Relaxed structures from a DFT study of the aqueous equilibrium [In(H2O)6]³⁺ + C3H3NS ⇌ [In(C3H3NS)(H2O)5]³⁺ + H2O; ligand, in any protonation state: thiazole

They can include metastable forms and fragments. Learned potentials proposed many of the starting structures.

A dissolved species (3 C, 13 H, 1 In, 1 N, 5 O and 1 S atoms, charge +3, singlet), relaxed in B3LYP-D4 in a continuum of water:
24
pbc="F F F"
In -0.142 0.399 0.546
C 1.134 -2.486 -2.518
C 1.227 -1.696 -1.409
N 0.087 -0.956 -1.163
C -0.863 -1.168 -2.057
S -0.41 -2.287 -3.25
H 1.88 -3.161 -2.933
H 2.082 -1.612 -0.741
H -1.837 -0.678 -2.037
O -0.407 1.754 2.272
O 1.066 -0.894 1.869
O -1.95 -0.638 1.284
O 1.721 1.484 0.033
O -1.411 1.801 -0.608
H -0.437 2.703 2.054
H -2.208 2.116 -0.144
H 1.809 2.366 0.435
H 1.901 -0.505 2.185
H -2.485 -1.092 0.608
H -0.954 2.597 -0.932
H 0.601 -1.221 2.66
H 0.264 1.657 2.972
H -2.568 -0.079 1.788
H 1.901 1.597 -0.917

A dissolved species (3 C, 15 H, 1 In, 1 N, 6 O and 1 S atoms, charge +3, singlet), relaxed in B3LYP-D4 in a continuum of water:
27
pbc="F F F"
In -0.279 -0.26 -0.491
C 1.737 1.688 2.888
C 0.718 1.358 2.042
N 1.094 0.486 1.04
C 2.37 0.148 1.108
S 3.18 0.884 2.407
H 1.712 2.349 3.753
H -0.31 1.711 2.094
H 2.858 -0.53 0.409
O 0.64 -2.355 -0.402
O -1.278 -1.459 1.25
O 1.372 -0.345 -2.074
O -2.115 0.951 0.145
O -0.047 1.847 -1.464
O -1.622 -0.968 -2.079
H 0.171 -2.928 0.228
H 0.698 -2.856 -1.232
H -2.125 -1.878 1.019
H -1.456 -0.939 2.053
H 1.411 0.465 -2.609
H 1.352 -1.085 -2.704
H -2.479 1.544 -0.535
H -2.867 0.433 0.477
H -0.67 2.032 -2.188
H -0.145 2.587 -0.84
H -2.553 -1.063 -1.811
H -1.366 -1.815 -2.485

A dissolved species (3 C, 13 H, 1 In, 1 N, 5 O and 1 S atoms, charge +3, singlet), relaxed in B3LYP-D4 in a continuum of water:
24
pbc="F F F"
In 0.032 0.573 0.359
C -0.636 -2.726 -2.473
C -0.563 -1.439 -2.027
N -0.201 -1.335 -0.698
C 0.001 -2.513 -0.131
S -0.242 -3.811 -1.196
H -0.896 -3.085 -3.468
H -0.758 -0.538 -2.606
H 0.295 -2.641 0.911
O 0.714 -0.421 2.219
O 2.114 0.797 -0.368
O -2.061 0.598 1.065
O -0.612 1.795 -1.365
O 0.248 2.486 1.457
H 1.66 -0.306 2.419
H 0.232 -0.171 3.028
H 2.67 1.412 0.143
H 2.622 -0.031 -0.443
H -2.22 1.135 1.862
H -2.458 -0.274 1.239
H -1.373 2.379 -1.2
H 0.082 2.353 -1.76
H 0.402 3.268 0.898
H 0.947 2.495 2.134

A dissolved species (3 C, 13 H, 1 In, 1 N, 5 O and 1 S atoms, charge +3, singlet), relaxed in B3LYP-D4 in a continuum of water:
24
pbc="F F F"
In -0.487 0.182 -0.441
C 2.777 -1.337 2.086
C 1.814 -1.358 1.12
N 1.133 -0.162 0.994
C 1.56 0.759 1.842
S 2.819 0.209 2.839
H 3.452 -2.137 2.387
H 1.554 -2.197 0.477
H 1.151 1.767 1.898
O -2.052 -0.298 1.057
O -2.081 0.586 -1.924
O -0.681 2.307 0.139
O 0.932 0.668 -2.069
O -0.494 -1.902 -1.177
H -2.913 -0.558 0.684
H -1.813 -0.993 1.696
H -2.586 -0.195 -2.21
H -2.737 1.252 -1.652
H -0.532 2.95 -0.577
H -1.528 2.552 0.554
H 0.565 1.201 -2.797
H 1.751 1.116 -1.79
H -0.288 -2.012 -2.122
H -1.316 -2.399 -1.015

A dissolved species (3 C, 15 H, 1 In, 1 N, 6 O and 1 S atoms, charge +3, singlet), relaxed in B3LYP-D4 in a continuum of water:
27
pbc="F F F"
In -0.277 -0.258 -0.492
C 1.73 1.709 2.88
C 0.716 1.378 2.03
N 1.092 0.489 1.042
C 2.364 0.141 1.125
S 3.17 0.885 2.421
H 1.704 2.381 3.736
H -0.31 1.74 2.067
H 2.852 -0.55 0.438
O 0.651 -2.349 -0.398
O -1.275 -1.459 1.249
O 1.361 -0.349 -2.084
O -2.117 0.947 0.142
O -0.033 1.856 -1.444
O -1.63 -0.986 -2.062
H 0.187 -2.922 0.235
H 0.705 -2.852 -1.229
H -2.12 -1.882 1.016
H -1.457 -0.94 2.051
H 1.414 0.456 -2.627
H 1.337 -1.095 -2.707
H -2.472 1.553 -0.531
H -2.873 0.422 0.454
H -0.599 2.021 -2.218
H -0.203 2.595 -0.836
H -2.555 -1.102 -1.779
H -1.363 -1.826 -2.477

A dissolved species with 12 outer waters (3 C, 37 H, 1 In, 1 N, 17 O and 1 S atoms, charge +3, singlet), relaxed in B3LYP-D4 in a continuum of water:
60
pbc="F F F"
In 0.181 -1.232 -1.41
C 1.062 -3.875 -4.842
C 1.296 -3.147 -3.711
N 0.177 -2.503 -3.224
C -0.896 -2.726 -3.959
S -0.595 -3.739 -5.291
H 1.764 -4.471 -5.423
H 2.248 -3.043 -3.194
H -1.879 -2.307 -3.741
O 0.043 -0.029 0.446
O 1.509 -2.61 -0.301
O -1.603 -2.3 -0.678
O 2.059 -0.282 -2.09
O -0.959 0.388 -2.411
H -0.731 0.595 0.33
H -1.523 0.83 -1.72
H 2.73 -0.329 -1.361
H 2.247 -2.082 0.091
H -2.334 -1.733 -0.311
H -0.304 1.091 -2.666
H 0.999 -3.046 0.43
H 0.842 0.539 0.685
H -1.317 -2.89 0.067
H 1.897 0.674 -2.309
O 3.41 -0.711 0.206
H 3.086 0.108 0.653
H 4.362 -0.768 0.377
O -3.626 -0.815 0.379
H -3.825 -1.138 1.273
H -4.455 -0.924 -0.115
O -0.629 -1.275 2.805
H 0.078 -1.141 3.455
H -0.316 -0.824 1.983
O -1.03 2.951 3.363
H -1.574 2.127 3.39
H -0.109 2.658 3.532
O -2.084 1.408 -0.213
H -2.028 2.314 0.176
H -2.829 0.907 0.173
O 1.084 2.142 -2.68
H 1.089 2.742 -1.889
H 1.334 2.682 -3.444
O 1.121 3.559 -0.369
H 1.571 4.417 -0.379
H 0.235 3.721 0.048
O 2.083 1.473 1.125
H 1.869 2.289 0.61
H 1.979 1.711 2.076
O -1.316 3.774 0.838
H -1.791 4.618 0.822
H -1.203 3.533 1.803
O -0.372 -3.574 1.372
H -0.494 -4.438 1.793
H -0.494 -2.886 2.072
O -2.576 0.65 3.348
H -1.936 -0.079 3.176
H -3.11 0.704 2.54
O 1.642 2.119 3.769
H 1.726 1.376 4.389
H 2.214 2.814 4.134

A dissolved species with 12 outer waters (3 C, 39 H, 1 In, 1 N, 18 O and 1 S atoms, charge +3, singlet), relaxed in B3LYP-D4 in a continuum of water:
63
pbc="F F F"
In 0.332 -0.033 0.379
C 0.871 0.549 4.722
C 0.299 0.67 3.488
N 1.019 0.063 2.48
C 2.121 -0.512 2.92
S 2.338 -0.343 4.599
H 0.513 0.932 5.676
H -0.632 1.181 3.252
H 2.824 -1.046 2.282
O 1.054 -2.274 0.243
O -1.23 -1.484 1.334
O 2.482 -0.068 -0.323
O -1.564 1.21 0.705
O 0.929 2.178 0.204
O -0.537 -0.339 -1.606
H 0.328 -2.915 0.241
H 1.617 -2.481 -0.541
H -1.786 -1.838 0.603
H -1.869 -1.076 1.98
H 2.871 0.768 -0.683
H 2.73 -0.799 -0.941
H -1.616 2.047 0.185
H -2.441 0.768 0.598
H 0.244 2.778 -0.177
H 1.766 2.375 -0.283
H -1.358 -0.902 -1.513
H 0.035 -0.758 -2.317
O -1.236 3.417 -0.833
H -1.29 3.077 -1.76
H -1.591 4.319 -0.825
O 2.708 -2.238 -1.893
H 3.469 -2.746 -2.209
H 2.178 -1.958 -2.681
O -1.132 1.96 -3.115
H -1.039 1.141 -2.576
H -1.955 1.846 -3.616
O 0.944 -1.214 -3.627
H 0.473 -1.775 -4.263
H 1.079 -0.331 -4.079
O -3.046 -0.591 3.118
H -2.904 -1.278 3.823
H -2.824 0.257 3.532
O -2.37 -2.5 4.908
H -1.597 -2.847 4.395
H -2.981 -3.248 4.99
O -0.218 -3.167 3.338
H -0.145 -4.092 3.06
H -0.49 -2.676 2.531
O -4.038 -0.017 0.599
H -4.836 0.528 0.524
H -3.972 -0.29 1.54
O 1.101 1.238 -4.672
H 1.878 1.768 -4.388
H 0.335 1.615 -4.185
O -2.698 -1.769 -0.976
H -3.16 -2.456 -1.479
H -3.386 -1.189 -0.571
O 3.285 2.366 -1.127
H 4.07 2.77 -0.726
H 3.337 2.546 -2.098
O 3.323 2.752 -3.83
H 3.243 3.683 -4.094
H 4.148 2.448 -4.243
